Relaxed point defects in Sn2Ge9Si2 (P2221)

Each is one defect in a periodic cell, named by the atoms that it adds and removes. Nearby atoms may have rearranged, and its site needn't be the most stable one. Unless it was free, the lattice is the bulk crystal's, which may come from another functional.

One interstitial Si atom (Ge72Si17Sn16, charge -2), loosely relaxed in r2SCAN:
105
Lattice="11.395 0 0 5.6975 0 -11.3324 0 19.731 0" pbc="T T T"
Ge 7.064 4.288 -11.282
Ge 12.791 4.266 -11.313
Ge 7.093 9.828 -11.33
Ge 9.97 12.674 -11.324
Ge 15.707 12.725 -11.323
Sn 12.489 19.045 -10.872
Sn 16.163 18.353 -10.833
Si 9.191 16.836 -10.569
Ge 11.237 2.87 -10.015
Si 5.766 14.159 -9.953
Ge 5.602 2.852 -9.926
Si 8.489 5.68 -9.92
Si 14.165 5.689 -9.935
Ge 5.658 8.4 -9.927
Ge 11.353 8.451 -9.927
Ge 8.517 11.266 -9.922
Ge 14.26 11.271 -9.928
Si 11.44 13.998 -9.888
Ge 14.213 16.858 -9.875
Ge 9.783 19.042 -9.72
Sn 7.014 18.344 -9.011
Ge 10.015 15.509 -8.656
Ge 15.547 4.286 -8.555
Ge 9.849 4.265 -8.527
Ge 7.052 6.975 -8.478
Ge 12.736 7.003 -8.502
Ge 9.921 9.846 -8.498
Ge 15.646 9.837 -8.516
Ge 12.83 12.637 -8.479
Ge 7.125 12.741 -8.525
Ge 4.288 15.403 -8.451
Sn 12.362 1.23 -8.276
Sn 6.542 1.261 -8.085
Sn 13.538 18.356 -7.736
Ge 14.11 2.85 -7.155
Si 8.601 14.126 -7.176
Ge 8.429 2.787 -7.127
Si 5.641 5.553 -7.075
Si 11.322 5.596 -7.088
Ge 8.494 8.419 -7.089
Ge 14.206 8.414 -7.104
Ge 11.377 11.238 -7.074
Ge 5.684 11.284 -7.114
Si 14.242 14.009 -7.073
Ge 5.79 16.882 -7.149
Ge 11.432 16.866 -7.11
Sn 10.323 1.254 -6.199
Sn 4.551 1.376 -6.037
Ge 4.237 6.987 -5.689
Ge 9.923 6.999 -5.678
Ge 12.798 9.823 -5.659
Ge 7.089 9.861 -5.682
Ge 4.276 12.688 -5.656
Ge 9.962 12.732 -5.712
Ge 7.178 15.441 -5.718
Ge 12.788 15.36 -5.683
Ge 7.105 4.228 -5.604
Ge 12.784 4.274 -5.648
Sn 4.514 18.366 -5.381
Sn 10.283 18.336 -5.246
Ge 11.282 2.836 -4.339
Si 2.773 5.686 -4.27
Si 8.474 5.682 -4.26
Ge 5.644 8.44 -4.274
Ge 11.344 8.424 -4.251
Ge 2.815 11.268 -4.258
Ge 8.514 11.302 -4.29
Si 5.712 14.093 -4.288
Ge 5.612 2.841 -4.182
Si 11.345 14.066 -4.234
Ge 2.811 16.772 -4.229
Ge 8.415 16.874 -4.113
Sn 12.374 18.387 -3.283
Sn 6.381 18.257 -3.082
Ge 9.838 4.244 -2.908
Ge 4.157 4.308 -2.875
Ge 9.908 9.857 -2.861
Ge 7.042 7.008 -2.841
Ge 12.734 6.985 -2.824
Ge 4.218 9.839 -2.84
Ge 7.087 12.698 -2.848
Ge 12.749 12.65 -2.846
Ge 4.24 15.339 -2.803
Ge 9.902 15.413 -2.778
Sn 12.307 1.348 -2.477
Sn 6.536 1.225 -2.314
Ge 2.724 2.904 -1.451
Si 2.826 13.952 -1.454
Ge 8.439 2.797 -1.443
Si 5.639 5.603 -1.427
Si 11.309 5.568 -1.433
Ge 2.8 8.404 -1.426
Ge 8.492 8.427 -1.445
Ge 11.35 11.23 -1.418
Ge 5.667 11.252 -1.435
Si 8.533 14.01 -1.405
Ge 11.38 16.851 -1.433
Ge 5.311 16.719 -1.04
Sn 10.292 1.281 -0.421
Sn 4.31 1.209 -0.304
Ge 1.569 15.509 -0.1
Ge 4.242 7.002 -0.008
Ge 9.918 6.995 -0.035
Ge 7.11 9.863 -0.011
Ge 7.109 15.363 -0.005

One interstitial Si atom (Ge72Si17Sn16, charge -4), relaxed in r2SCAN:
105
Lattice="11.395 0 0 5.6975 0 -11.3324 0 19.731 0" pbc="T T T"
Ge 12.889 4.273 -11.295
Ge 9.943 12.72 -11.319
Ge 7.116 4.233 -11.241
Sn 10.407 18.378 -10.969
Ge 14.359 16.905 -10.07
Ge 11.407 2.862 -9.911
Si 8.549 5.691 -9.928
Si 14.258 5.685 -9.894
Ge 5.685 8.443 -9.929
Ge 11.386 8.449 -9.913
Ge 8.527 11.28 -9.924
Ge 14.235 11.301 -9.938
Si 5.694 14.113 -9.92
Si 11.365 14.116 -9.931
Ge 8.478 16.98 -9.903
Ge 6.154 2.981 -9.279
Si 5.113 0.803 -9.204
Sn 12.479 18.332 -8.972
Sn 7.02 18.774 -8.614
Ge 9.891 4.251 -8.507
Ge 7.096 7.024 -8.49
Ge 12.787 7.002 -8.486
Ge 9.952 9.867 -8.511
Ge 15.635 9.863 -8.514
Ge 7.091 12.704 -8.523
Ge 12.795 12.717 -8.529
Ge 4.283 15.497 -8.511
Ge 9.897 15.468 -8.497
Ge 4.281 4.39 -8.446
Sn 12.709 1.333 -8.235
Ge 7.925 3.023 -7.531
Ge 5.736 16.957 -7.165
Si 11.368 5.597 -7.079
Ge 8.54 8.442 -7.095
Ge 14.188 8.476 -7.08
Ge 5.692 11.262 -7.098
Ge 11.383 11.279 -7.102
Si 8.53 14.038 -7.109
Si 14.297 14.031 -7.149
Ge 11.428 16.81 -7.105
Ge 14.313 2.958 -6.977
Si 5.616 5.78 -7.008
Sn 7.815 0.616 -6.355
Sn 10.591 1.201 -6.322
Sn 4.823 1.305 -6.289
Ge 12.889 15.374 -5.762
Ge 7.158 15.489 -5.769
Ge 7.039 4.396 -5.662
Ge 9.965 7.009 -5.679
Ge 7.119 9.856 -5.677
Ge 12.795 9.889 -5.657
Ge 4.31 12.722 -5.683
Ge 9.967 12.698 -5.701
Ge 12.817 4.324 -5.604
Ge 4.207 7.122 -5.62
Sn 4.68 18.407 -5.24
Sn 10.66 18.379 -5.189
Ge 11.327 2.81 -4.356
Ge 8.642 16.892 -4.358
Ge 5.584 2.925 -4.306
Si 8.513 5.677 -4.272
Ge 2.852 11.313 -4.262
Ge 8.533 11.286 -4.274
Si 5.723 14.131 -4.276
Si 11.399 14.069 -4.321
Ge 2.909 16.765 -4.299
Si 2.81 5.732 -4.224
Ge 11.37 8.445 -4.244
Ge 5.684 8.484 -4.217
Sn 6.815 18.416 -3.247
Sn 12.567 18.278 -3.114
Ge 9.892 4.237 -2.905
Ge 4.214 4.335 -2.853
Ge 7.104 12.709 -2.863
Ge 12.791 12.719 -2.857
Ge 9.967 15.388 -2.891
Ge 7.094 7.004 -2.83
Ge 12.758 7.008 -2.793
Ge 4.248 9.893 -2.822
Ge 9.936 9.864 -2.843
Ge 4.242 15.387 -2.792
Sn 12.409 1.308 -2.486
Sn 6.754 1.429 -2.506
Si 8.553 14.033 -1.457
Ge 5.735 16.814 -1.461
Ge 2.821 2.874 -1.425
Si 11.363 5.548 -1.42
Si 5.703 5.609 -1.399
Ge 2.836 8.434 -1.423
Ge 8.53 8.428 -1.426
Ge 5.68 11.301 -1.414
Ge 11.387 11.275 -1.435
Si 2.798 14.059 -1.401
Ge 11.263 16.839 -1.399
Ge 8.67 2.79 -1.319
Sn 9.137 18.309 -0.907
Sn 4.712 1.351 -0.46
Sn 10.448 1.009 -0.43
Ge 4.285 7.024 -0.01
Ge 9.97 6.995 -0.02
Ge 1.419 9.859 -0.011
Ge 7.117 9.866 -0.005
Ge 9.984 12.72 -0.014
Ge 7.162 15.404 -0.028
Ge 1.398 15.498 -0.012

One interstitial Si atom (Ge72Si17Sn16, charge +1, atomic moments summing to 0.5 μB), loosely relaxed in r2SCAN:
105
Lattice="11.395 0 0 5.6975 0 -11.3324 0 19.731 0" pbc="T T T"
Ge 7.184 4.277 -11.279
Ge 12.881 4.302 -11.271
Ge 15.712 7.005 -11.328
Ge 7.137 9.841 -11.323
Ge 12.839 9.832 -11.324
Ge 9.987 12.666 -11.312
Ge 15.683 12.677 -11.305
Ge 7.842 0.437 -11.063
Sn 10.314 18.33 -10.916
Sn 16.032 18.345 -10.906
Ge 5.703 2.867 -9.906
Ge 11.44 2.899 -9.862
Si 8.557 5.698 -9.906
Si 14.268 5.706 -9.904
Ge 5.707 8.441 -9.899
Ge 11.401 8.433 -9.901
Ge 8.544 11.258 -9.905
Ge 14.243 11.257 -9.904
Si 5.697 14.087 -9.904
Si 11.381 14.075 -9.907
Si 8.533 16.769 -9.888
Ge 14.2 16.811 -9.894
Sn 6.694 18.288 -8.914
Sn 12.371 18.369 -8.899
Ge 9.936 4.301 -8.528
Ge 15.631 4.293 -8.523
Ge 7.112 7.003 -8.479
Ge 12.813 7.003 -8.476
Ge 9.959 9.84 -8.49
Ge 15.657 9.84 -8.487
Ge 7.091 12.666 -8.503
Ge 12.791 12.67 -8.509
Ge 9.899 15.377 -8.453
Ge 15.608 15.384 -8.443
Sn 6.796 1.299 -8.137
Sn 12.441 1.311 -8.064
Ge 14.275 2.844 -7.066
Ge 8.587 2.853 -7.068
Si 5.716 5.592 -7.072
Si 11.414 5.592 -7.067
Ge 8.559 8.408 -7.074
Ge 14.257 8.411 -7.07
Ge 5.7 11.235 -7.069
Ge 11.4 11.238 -7.072
Si 8.542 13.956 -7.072
Si 14.236 13.965 -7.072
Ge 11.362 16.798 -7.081
Ge 5.674 16.778 -7.037
Sn 4.722 1.298 -6.097
Sn 10.41 1.31 -6.035
Ge 4.313 7.003 -5.666
Ge 10.009 7.004 -5.664
Ge 7.144 9.831 -5.658
Ge 12.84 9.834 -5.658
Ge 7.166 15.363 -5.697
Ge 12.846 15.384 -5.718
Ge 7.19 4.279 -5.623
Ge 12.894 4.282 -5.607
Ge 4.289 12.665 -5.644
Ge 9.994 12.665 -5.641
Sn 10.356 18.348 -5.25
Sn 4.671 18.368 -5.239
Ge 5.72 2.848 -4.269
Ge 2.841 16.805 -4.252
Ge 11.425 2.884 -4.217
Si 2.867 5.703 -4.238
Si 8.563 5.695 -4.244
Ge 5.708 8.436 -4.235
Ge 11.405 8.438 -4.234
Ge 2.849 11.257 -4.237
Ge 8.549 11.254 -4.238
Si 5.692 14.065 -4.239
Si 11.389 14.078 -4.237
Ge 8.544 16.795 -4.233
Sn 12.391 18.331 -3.253
Sn 6.708 18.338 -3.243
Ge 4.271 4.285 -2.899
Ge 9.953 4.305 -2.858
Ge 1.421 7.01 -2.812
Ge 7.117 7.002 -2.814
Ge 4.264 9.839 -2.821
Ge 9.96 9.837 -2.819
Ge 7.098 12.663 -2.837
Ge 12.793 12.671 -2.836
Ge 4.217 15.374 -2.789
Ge 9.928 15.38 -2.763
Sn 6.816 1.301 -2.497
Sn 12.407 1.262 -2.384
Ge 2.893 2.841 -1.396
Ge 8.557 2.883 -1.412
Si 5.712 5.596 -1.407
Si 11.422 5.602 -1.403
Ge 2.859 8.418 -1.402
Ge 8.561 8.408 -1.401
Ge 5.7 11.236 -1.404
Ge 11.392 11.246 -1.403
Si 2.844 13.97 -1.406
Si 8.535 13.971 -1.407
Ge 5.67 16.799 -1.421
Ge 11.391 16.807 -1.396
Sn 10.332 1.307 -0.371
Sn 4.843 1.364 -0.41
Ge 4.302 7.002 -0.001
Ge 1.481 15.399 -0.026
Ge 7.14 15.384 -0.041

One interstitial Si atom (Ge72Si17Sn16, charge -1, atomic moments summing to 0.5 μB), loosely relaxed in r2SCAN:
105
Lattice="11.395 0 0 5.6975 0 -11.3324 0 19.731 0" pbc="T T T"
Ge 7.062 4.301 -11.277
Ge 12.786 4.273 -11.3
Ge 7.097 9.827 -11.331
Ge 15.716 12.719 -11.325
Sn 16.15 18.353 -10.915
Sn 12.419 18.966 -10.825
Si 9.239 16.781 -10.618
Ge 11.237 2.875 -9.993
Si 5.784 14.15 -9.966
Ge 5.59 2.875 -9.924
Si 8.491 5.687 -9.914
Si 14.16 5.702 -9.929
Ge 5.663 8.399 -9.923
Ge 11.356 8.456 -9.926
Ge 8.525 11.267 -9.928
Ge 14.271 11.264 -9.931
Si 11.458 13.982 -9.893
Ge 14.242 16.859 -9.876
Ge 9.618 18.989 -9.684
Sn 6.938 18.468 -9.013
Ge 10.035 15.491 -8.664
Ge 15.539 4.303 -8.552
Ge 9.849 4.275 -8.516
Ge 7.054 6.976 -8.471
Ge 12.733 7.011 -8.497
Ge 15.653 9.833 -8.514
Ge 9.929 9.851 -8.5
Ge 12.85 12.632 -8.483
Ge 7.132 12.736 -8.528
Ge 4.322 15.403 -8.465
Sn 12.35 1.245 -8.241
Sn 6.504 1.334 -8.047
Sn 13.533 18.369 -7.749
Si 8.612 14.117 -7.181
Ge 5.836 16.877 -7.168
Ge 8.435 2.804 -7.108
Ge 14.105 2.869 -7.146
Si 5.64 5.556 -7.066
Si 11.321 5.606 -7.082
Ge 8.5 8.424 -7.089
Ge 14.211 8.413 -7.101
Ge 11.39 11.236 -7.077
Ge 5.692 11.279 -7.117
Si 14.261 14.013 -7.085
Ge 11.422 16.872 -7.115
Sn 10.311 1.257 -6.174
Sn 4.532 1.397 -6.007
Ge 4.237 6.988 -5.682
Ge 9.922 7.004 -5.673
Ge 12.803 9.819 -5.66
Ge 7.093 9.859 -5.68
Ge 4.282 12.682 -5.665
Ge 9.972 12.723 -5.718
Ge 7.202 15.439 -5.719
Ge 12.788 15.354 -5.708
Ge 7.105 4.235 -5.589
Ge 12.777 4.284 -5.64
Sn 4.508 18.368 -5.433
Sn 10.269 18.338 -5.246
Ge 11.276 2.845 -4.328
Si 2.777 5.684 -4.261
Si 8.472 5.691 -4.252
Ge 5.648 8.439 -4.271
Ge 11.347 8.424 -4.251
Ge 2.821 11.262 -4.264
Ge 8.521 11.3 -4.295
Si 5.72 14.084 -4.303
Ge 2.807 16.772 -4.264
Ge 5.621 2.838 -4.157
Si 11.352 14.06 -4.248
Ge 8.409 16.872 -4.096
Sn 12.384 18.393 -3.303
Sn 6.35 18.252 -3.08
Ge 9.827 4.246 -2.9
Ge 4.159 4.306 -2.859
Ge 9.912 9.855 -2.862
Ge 12.748 12.639 -2.859
Ge 7.093 12.697 -2.854
Ge 7.041 7.011 -2.832
Ge 12.733 6.984 -2.82
Ge 4.222 9.839 -2.842
Ge 4.222 15.319 -2.843
Ge 9.912 15.405 -2.79
Sn 12.317 1.35 -2.482
Sn 6.498 1.218 -2.261
Si 2.826 13.936 -1.47
Ge 11.411 16.83 -1.465
Ge 8.424 2.799 -1.431
Ge 2.718 2.909 -1.438
Si 5.638 5.608 -1.417
Si 11.304 5.571 -1.429
Ge 2.802 8.405 -1.426
Ge 8.496 8.429 -1.442
Ge 5.677 11.248 -1.44
Ge 11.354 11.225 -1.421
Si 8.548 14.002 -1.414
Ge 5.326 16.656 -1.071
Sn 10.302 1.306 -0.427
Sn 4.278 1.217 -0.256
Ge 1.585 15.497 -0.113
Ge 4.243 7.008 -0.004
Ge 9.918 6.999 -0.031
Ge 7.116 9.862 -0.011
Ge 4.284 12.671 -0.004
Ge 7.136 15.349 0.001

One interstitial Si atom (Ge72Si17Sn16, charge -3, atomic moments summing to 0.5 μB), loosely relaxed in r2SCAN:
105
Lattice="11.395 0 0 5.6975 0 -11.3324 0 19.731 0" pbc="T T T"
Ge 7.143 4.245 -11.258
Ge 12.879 4.288 -11.294
Ge 9.945 12.716 -11.328
Sn 10.417 18.378 -10.974
Ge 14.331 16.89 -10.063
Ge 11.384 2.883 -9.931
Si 8.548 5.71 -9.932
Si 14.262 5.693 -9.902
Ge 11.393 8.447 -9.922
Ge 5.688 8.453 -9.933
Ge 8.53 11.279 -9.93
Ge 14.238 11.304 -9.94
Si 5.694 14.114 -9.93
Si 11.361 14.109 -9.934
Ge 8.49 16.973 -9.915
Ge 6.19 3.004 -9.29
Si 5.192 0.812 -9.11
Sn 12.474 18.343 -8.966
Sn 7.055 18.737 -8.582
Ge 9.899 4.281 -8.518
Ge 4.281 4.382 -8.459
Ge 7.092 7.031 -8.493
Ge 12.795 7.007 -8.488
Ge 9.957 9.863 -8.516
Ge 15.638 9.867 -8.518
Ge 7.093 12.703 -8.533
Ge 12.797 12.72 -8.532
Ge 9.898 15.465 -8.496
Ge 15.669 15.491 -8.521
Sn 12.589 1.34 -8.212
Ge 7.969 3.038 -7.533
Ge 5.736 16.931 -7.17
Si 11.378 5.603 -7.078
Ge 8.545 8.441 -7.098
Ge 14.197 8.478 -7.087
Ge 5.698 11.263 -7.104
Ge 11.387 11.277 -7.108
Si 8.531 14.031 -7.116
Si 14.295 14.033 -7.149
Ge 11.432 16.811 -7.111
Ge 14.271 2.939 -7.029
Si 5.62 5.77 -7.015
Sn 7.762 0.632 -6.338
Sn 4.731 1.272 -6.263
Sn 10.532 1.21 -6.243
Ge 12.889 15.38 -5.76
Ge 7.157 15.47 -5.769
Ge 7.062 4.4 -5.672
Ge 9.972 7.014 -5.681
Ge 7.123 9.856 -5.682
Ge 12.801 9.888 -5.663
Ge 4.311 12.717 -5.69
Ge 9.972 12.697 -5.708
Ge 12.822 4.309 -5.601
Ge 4.212 7.116 -5.63
Sn 4.707 18.373 -5.238
Sn 10.636 18.357 -5.192
Ge 8.634 16.87 -4.356
Ge 11.332 2.819 -4.309
Ge 5.619 2.907 -4.332
Si 8.52 5.687 -4.268
Ge 2.854 11.313 -4.268
Ge 8.538 11.286 -4.28
Si 5.72 14.123 -4.281
Si 11.4 14.068 -4.324
Ge 2.893 16.783 -4.286
Si 2.814 5.729 -4.233
Ge 11.377 8.448 -4.247
Ge 5.684 8.484 -4.227
Sn 6.84 18.413 -3.237
Sn 12.547 18.302 -3.12
Ge 4.22 4.32 -2.882
Ge 9.893 4.253 -2.887
Ge 7.106 12.707 -2.871
Ge 12.793 12.718 -2.863
Ge 9.966 15.379 -2.888
Ge 7.092 7.012 -2.834
Ge 12.769 7.011 -2.797
Ge 4.251 9.895 -2.83
Ge 9.94 9.863 -2.849
Ge 4.244 15.392 -2.803
Sn 6.759 1.416 -2.503
Sn 12.377 1.311 -2.415
Si 8.551 14.025 -1.459
Ge 5.736 16.815 -1.469
Ge 2.832 2.872 -1.44
Si 5.699 5.608 -1.415
Si 11.371 5.561 -1.415
Ge 2.843 8.44 -1.429
Ge 8.533 8.432 -1.429
Ge 5.686 11.3 -1.422
Ge 11.389 11.274 -1.442
Si 2.805 14.059 -1.411
Ge 11.275 16.831 -1.41
Ge 8.649 2.813 -1.313
Sn 9.176 18.295 -0.866
Sn 4.711 1.347 -0.465
Sn 10.378 1.035 -0.335
Ge 4.288 7.026 -0.022
Ge 9.975 7.005 -0.02
Ge 1.424 9.861 -0.019
Ge 7.124 9.869 -0.009
Ge 9.986 12.716 -0.021
Ge 7.151 15.392 -0.036
Ge 1.403 15.495 -0.02

Sn in place of one Ge atom (Ge71Si16Sn17, charge -2), loosely relaxed in r2SCAN:
104
Lattice="11.395 0 0 5.6975 0 -11.3324 0 19.731 0" pbc="T T T"
Ge 7.193 4.271 -11.3
Ge 12.876 4.308 -11.278
Ge 7.141 9.866 -11.328
Ge 9.987 12.749 -11.313
Ge 15.705 12.709 -11.322
Sn 16.213 18.416 -10.737
Sn 10.512 18.237 -10.563
Ge 5.695 2.879 -9.927
Ge 11.384 2.887 -9.943
Si 8.553 5.705 -9.926
Si 14.252 5.73 -9.915
Ge 5.706 8.458 -9.911
Ge 11.391 8.464 -9.917
Ge 8.548 11.308 -9.924
Ge 14.248 11.293 -9.919
Si 5.721 14.137 -9.935
Si 11.368 14.158 -9.871
Ge 14.307 16.8 -9.948
Ge 9.808 15.663 -8.684
Sn 7.204 18.284 -8.686
Sn 12.633 18.358 -8.696
Ge 15.627 4.309 -8.551
Ge 9.921 4.295 -8.54
Ge 7.108 7.015 -8.494
Ge 12.795 7.031 -8.491
Ge 9.952 9.875 -8.509
Ge 15.663 9.873 -8.5
Ge 7.13 12.741 -8.517
Ge 12.791 12.712 -8.529
Ge 15.629 15.384 -8.462
Sn 6.658 1.276 -8.103
Sn 12.411 1.369 -8.085
Si 8.624 14.096 -7.176
Ge 8.486 2.863 -7.12
Ge 14.243 2.894 -7.072
Si 5.7 5.612 -7.083
Si 11.389 5.62 -7.086
Ge 8.547 8.441 -7.092
Ge 14.244 8.444 -7.085
Ge 5.712 11.295 -7.094
Ge 11.389 11.284 -7.092
Si 14.235 14.001 -7.073
Ge 11.38 16.73 -7.096
Ge 5.692 16.816 -7.112
Sn 10.332 1.344 -6.086
Sn 4.67 1.354 -6.055
Ge 7.136 15.374 -5.758
Ge 4.29 7.021 -5.677
Ge 9.986 7.029 -5.675
Ge 7.132 9.868 -5.674
Ge 12.819 9.867 -5.675
Ge 9.968 12.731 -5.691
Ge 12.863 15.402 -5.678
Ge 7.168 4.307 -5.621
Ge 12.855 4.32 -5.62
Ge 4.289 12.703 -5.646
Sn 10.326 18.354 -5.356
Sn 4.66 18.383 -5.27
Ge 11.387 2.889 -4.256
Ge 2.831 11.29 -4.253
Ge 8.542 11.302 -4.264
Si 11.38 14.093 -4.253
Ge 8.469 16.848 -4.322
Ge 5.695 2.9 -4.239
Si 2.848 5.715 -4.238
Si 8.538 5.727 -4.248
Ge 5.69 8.464 -4.25
Ge 11.389 8.463 -4.246
Si 5.683 14.12 -4.237
Ge 2.823 16.852 -4.214
Sn 12.292 18.364 -3.288
Sn 6.678 18.388 -3.236
Ge 4.211 4.286 -2.854
Ge 9.921 4.312 -2.882
Ge 9.819 15.384 -2.877
Ge 7.092 7.028 -2.817
Ge 12.793 7.024 -2.819
Ge 4.244 9.868 -2.834
Ge 9.95 9.874 -2.835
Ge 7.073 12.686 -2.846
Ge 12.794 12.711 -2.837
Ge 4.241 15.451 -2.737
Sn 6.715 1.348 -2.425
Sn 12.425 1.323 -2.448
Ge 11.173 16.816 -1.461
Ge 2.91 2.788 -1.372
Ge 8.554 2.871 -1.413
Si 5.697 5.603 -1.411
Si 11.406 5.598 -1.414
Ge 2.846 8.434 -1.415
Ge 8.547 8.438 -1.416
Ge 5.668 11.274 -1.405
Ge 11.402 11.268 -1.414
Si 2.811 14.048 -1.402
Si 8.536 13.974 -1.431
Ge 5.711 16.876 -1.327
Sn 10.382 1.318 -0.415
Sn 4.738 1.192 -0.345
Ge 7.173 15.375 -0.054
Ge 1.423 15.504 -0.076
Sn 2.179 18.118 -0.102
Ge 4.296 7.021 -0.013
Ge 10.003 7.024 -0.011
Ge 7.132 9.869 -0.003

Sn in place of one Ge atom (Ge71Si16Sn17, charge -4), relaxed in r2SCAN:
104
Lattice="11.395 0 0 5.6975 0 -11.3324 0 19.731 0" pbc="T T T"
Ge 7.182 4.27 -11.304
Ge 12.871 4.329 -11.297
Ge 12.816 9.87 -11.329
Ge 15.681 12.71 -11.315
Ge 9.944 12.752 -11.31
Sn 7.721 18.086 -10.964
Sn 10.488 18.394 -10.784
Sn 16.205 18.503 -10.571
Ge 14.286 16.789 -10.016
Ge 5.71 2.836 -9.944
Ge 11.426 2.897 -9.917
Si 8.552 5.704 -9.938
Si 14.26 5.717 -9.913
Ge 5.694 8.461 -9.914
Ge 11.386 8.458 -9.92
Ge 8.524 11.302 -9.923
Ge 14.225 11.302 -9.913
Si 5.708 14.134 -9.934
Si 11.31 14.154 -9.872
Sn 12.534 18.312 -8.812
Ge 15.651 4.289 -8.563
Ge 9.783 15.589 -8.562
Ge 9.919 4.298 -8.543
Ge 7.108 7.019 -8.506
Ge 12.8 7.025 -8.497
Ge 9.951 9.885 -8.519
Ge 15.651 9.882 -8.503
Ge 7.111 12.736 -8.507
Ge 12.783 12.75 -8.524
Ge 4.265 15.443 -8.477
Sn 6.768 1.113 -8.235
Sn 12.427 1.318 -8.08
Sn 8.062 18.127 -8.126
Ge 8.458 2.846 -7.169
Ge 5.837 16.892 -7.214
Ge 14.271 2.861 -7.084
Si 5.704 5.615 -7.092
Si 11.398 5.61 -7.094
Ge 8.548 8.449 -7.107
Ge 14.244 8.442 -7.092
Ge 5.704 11.292 -7.087
Ge 11.387 11.295 -7.094
Si 14.267 14.035 -7.086
Si 8.582 14.052 -7.102
Ge 11.413 16.713 -7.09
Sn 4.75 1.314 -6.152
Sn 10.34 1.386 -6.079
Ge 4.291 7.022 -5.683
Ge 9.989 7.038 -5.701
Ge 7.129 9.864 -5.677
Ge 12.816 9.868 -5.684
Ge 9.964 12.71 -5.661
Ge 7.068 15.36 -5.731
Ge 12.895 15.411 -5.662
Ge 7.187 4.312 -5.648
Ge 12.869 4.297 -5.634
Ge 4.273 12.701 -5.648
Sn 10.165 18.354 -5.497
Sn 4.672 18.348 -5.338
Ge 5.698 2.891 -4.301
Si 2.848 5.709 -4.253
Si 8.545 5.742 -4.274
Ge 11.385 8.464 -4.26
Ge 2.811 11.299 -4.255
Ge 8.458 16.783 -4.296
Ge 11.423 2.879 -4.227
Ge 5.684 8.469 -4.25
Ge 8.531 11.286 -4.246
Si 5.654 14.098 -4.217
Si 11.369 14.107 -4.249
Ge 2.804 16.9 -4.194
Sn 12.183 18.33 -3.283
Sn 6.676 18.384 -3.288
Ge 4.226 4.279 -2.885
Ge 9.934 4.343 -2.91
Ge 7.095 7.033 -2.829
Ge 12.796 7.027 -2.835
Ge 4.232 9.88 -2.837
Ge 9.945 9.865 -2.83
Ge 7.059 12.674 -2.836
Ge 12.782 12.726 -2.831
Ge 9.833 15.394 -2.83
Ge 4.201 15.458 -2.753
Sn 6.767 1.363 -2.499
Sn 12.414 1.268 -2.412
Ge 8.557 2.933 -1.451
Ge 2.888 2.803 -1.411
Si 5.69 5.612 -1.427
Si 11.409 5.609 -1.424
Ge 2.836 8.443 -1.427
Ge 8.541 8.437 -1.41
Ge 5.65 11.28 -1.394
Ge 11.384 11.274 -1.414
Si 8.502 13.978 -1.423
Si 2.775 14.084 -1.382
Ge 5.696 16.869 -1.386
Ge 11.099 16.877 -1.371
Sn 4.8 1.312 -0.423
Sn 10.311 1.323 -0.445
Ge 1.353 15.523 -0.08
Ge 4.286 7.026 -0.026
Ge 9.997 7.022 -0.011
Ge 1.426 9.867 -0.003
Ge 7.105 15.369 -0.049
